Relaxed structures: Ge0.875Sn0.125/Si0.625Ge0.375 on Si0.5Ge0.5(001)

Each layer is strained to the substrate's lattice, and an alloy is one quasirandom cell.

A superlattice of the two layers (Ge59Si32Sn5), relaxed in r2SCAN:
96
Lattice="7.8362 0 0 0 7.8362 0 0 0 34.2459" pbc="T T T"
Ge 3.934 3.911 0.735
Ge 7.823 3.935 0.712
Ge 0.01 7.811 0.741
Ge 3.915 0.001 0.764
Ge 1.947 3.938 2.134
Ge 5.892 3.927 2.201
Ge 1.95 7.812 2.204
Ge 5.894 7.817 2.203
Ge 1.88 1.989 3.539
Ge 5.966 1.954 3.619
Ge 1.975 5.841 3.647
Ge 5.869 5.871 3.688
Ge 0.05 1.982 5.102
Sn 3.88 1.975 5.117
Ge 0.025 5.851 5.094
Ge 3.9 5.841 5.156
Ge 0.104 7.824 6.496
Ge 0.028 3.93 6.594
Ge 3.793 7.753 6.623
Ge 3.907 3.977 6.722
Sn 5.905 0.05 8.043
Ge 5.923 3.902 8.065
Ge 1.93 3.952 8.145
Ge 1.909 7.792 8.131
Ge 1.883 1.953 9.535
Ge 5.975 2.06 9.61
Ge 1.939 5.874 9.666
Sn 5.869 5.812 9.761
Ge 0.03 1.983 11.118
Sn 3.909 1.978 11.132
Ge 0.104 5.863 11.224
Ge 3.794 5.861 11.261
Ge 0.018 0.009 12.591
Ge 0.049 3.916 12.634
Ge 3.9 7.782 12.723
Ge 3.87 3.973 12.763
Ge 5.92 3.954 14.088
Ge 1.912 7.831 14.117
Ge 5.922 7.802 14.088
Ge 1.913 3.928 14.182
Ge 1.859 1.941 15.539
Ge 5.977 1.961 15.48
Ge 1.923 5.899 15.615
Ge 5.912 5.878 15.602
Sn 3.93 1.95 17.019
Ge 3.918 5.889 17.028
Ge 7.826 1.952 17.062
Ge 7.835 5.887 17.103
Si 7.828 0.01 18.491
Si 0.023 3.911 18.463
Ge 3.888 4.001 18.544
Ge 3.925 7.755 18.577
Si 5.924 0.006 19.891
Si 1.908 3.93 19.891
Ge 5.924 3.912 19.88
Si 1.91 7.827 19.884
Si 5.893 1.936 21.249
Si 1.94 1.953 21.225
Si 1.916 5.884 21.24
Ge 5.917 5.902 21.295
Si 3.914 1.95 22.548
Si 0.003 1.95 22.615
Si 3.876 5.884 22.569
Si 0.043 5.883 22.668
Ge 3.885 3.913 23.935
Si 0.008 0.004 23.99
Ge 3.908 0.003 23.964
Si 0.03 3.911 23.963
Si 1.935 0.026 25.343
Si 1.935 3.89 25.342
Ge 5.9 3.947 25.337
Si 5.899 7.808 25.339
Ge 5.893 1.932 26.716
Si 1.944 1.955 26.687
Ge 1.97 5.88 26.706
Si 5.868 5.903 26.737
Ge 0.043 1.951 28.144
Ge 3.879 1.95 28.077
Si 3.934 5.885 28.086
Ge 7.82 5.885 28.151
Si 0.014 0.004 29.548
Si 0.032 3.914 29.522
Ge 3.889 3.938 29.481
Ge 3.907 7.815 29.509
Si 5.894 0.029 30.867
Si 1.945 3.924 30.9
Ge 5.896 3.884 30.876
Si 1.944 7.827 30.91
Si 1.959 1.957 32.246
Ge 5.876 5.908 32.246
Si 5.88 1.925 32.265
Si 1.962 5.875 32.253
Si 0.002 1.947 33.601
Si 3.919 1.947 33.595
Si 0.019 5.882 33.587
Si 3.901 5.883 33.615
